Relaxed surfaces of RbPO3 (R3m)

Miller indices refer to the conventional cell with roughly a = 6.0 Å, c = 9.4 Å. A slab's termination, or an adsorbate's site, needn't be the most stable one. Unless it was free, the lattice is the bulk crystal's, which may come from another functional.

A (01-15) slab (42 O, 14 P and 14 Rb atoms), relaxed in r2SCAN with the first 26 atoms held:
70
Lattice="9.6452 0 0 -3.7473 11.4251 0 0 0 26.7003" pbc="T T F"
O 1.429 1.819 11.335
O 0.355 5.093 11.335
O -0.445 7.532 11.335
O -1.519 10.806 11.335
P 1.178 0.386 11.621
P -0.696 6.099 11.621
O 7.601 5.657 12.05
O 5.727 11.369 12.05
O 6.253 0.7 13.01
O 5.453 3.139 13.01
Rb 2.42 3.957 12.975
O 4.379 6.413 13.01
O 3.579 8.852 13.01
Rb 0.546 9.67 12.975
P 5.202 1.706 13.296
P 3.328 7.419 13.296
O 3.853 1.264 13.725
O 1.98 6.976 13.725
O 0.632 2.02 14.685
O -0.168 4.459 14.685
Rb 6.444 5.277 14.651
O -1.242 7.733 14.685
O -2.042 10.171 14.685
Rb 4.57 10.99 14.651
P -0.419 3.026 14.972
P -2.293 8.739 14.972
O 1.969 2.442 8.081
O 1.16 4.911 8.083
O 0.098 8.156 8.084
O -0.713 10.624 8.082
Rb 0.132 0.044 8.325
P 0.926 3.467 8.304
Rb -1.738 5.756 8.327
P -0.947 9.18 8.303
O -0.451 3.015 8.65
O -2.325 8.728 8.646
O 7.064 0.5 9.623
O 5.99 3.782 9.619
O 5.19 6.21 9.616
O 4.112 9.495 9.619
Rb 4.058 1.333 9.686
Rb 2.183 7.041 9.698
P 4.931 4.779 9.914
P 3.055 10.494 9.919
O 3.597 4.34 10.376
O 1.722 10.058 10.385
Rb 8.021 2.636 11.379
Rb 6.147 8.339 11.366
O 7.848 2.559 15.267
O 6.012 8.316 15.44
O 5.484 0.062 16.251
Rb 2.705 1.064 16.343
O 2.751 9.145 16.284
P 1.586 10.031 16.519
O 4.055 3.7 16.562
Rb 0.285 6.402 16.884
O 4.992 6.065 17.031
O 0.287 9.486 16.964
P 3.98 4.85 17.513
O 7.3 5.03 17.494
Rb 6.472 2.322 17.729
O -0.017 2.031 17.753
O -3.033 10.985 17.777
O 2.685 5.394 17.961
P 9.369 0.615 18.099
P 6.153 5.7 18.172
Rb 4.716 8.747 18.263
O 8.067 0.207 18.685
O 5.069 4.588 18.745
O 6.379 6.817 19.103

A (01-12) slab (15 O, 5 P and 5 Rb atoms), relaxed in r2SCAN with the first 9 atoms held:
25
Lattice="4.5544 0 0 0 6.012 0 0 0 30.8224" pbc="T T F"
O 2.636 3.006 12.76
O 0.356 1.283 14.692
O 0.356 4.729 14.692
P 0.887 0 15.21
Rb 2.811 3.006 15.626
O 2.05 0 16.131
O 4.324 1.723 18.063
O 4.324 4.289 18.063
P 0.301 3.006 18.581
O 1.683 1.297 7.813
O 1.683 4.715 7.813
P 2.208 0 8.291
Rb 4.107 3.006 8.478
O 3.362 0 9.232
O 0.988 1.719 11.28
O 0.988 4.293 11.28
P 1.508 3.006 11.793
Rb 3.421 0 11.999
Rb 2.22 0 18.863
O 1.438 3.006 19.539
O 3.687 1.287 21.646
O 3.687 4.725 21.646
P 4.243 0 22.128
Rb 1.52 3.006 22.299
O 0.856 0 23.043
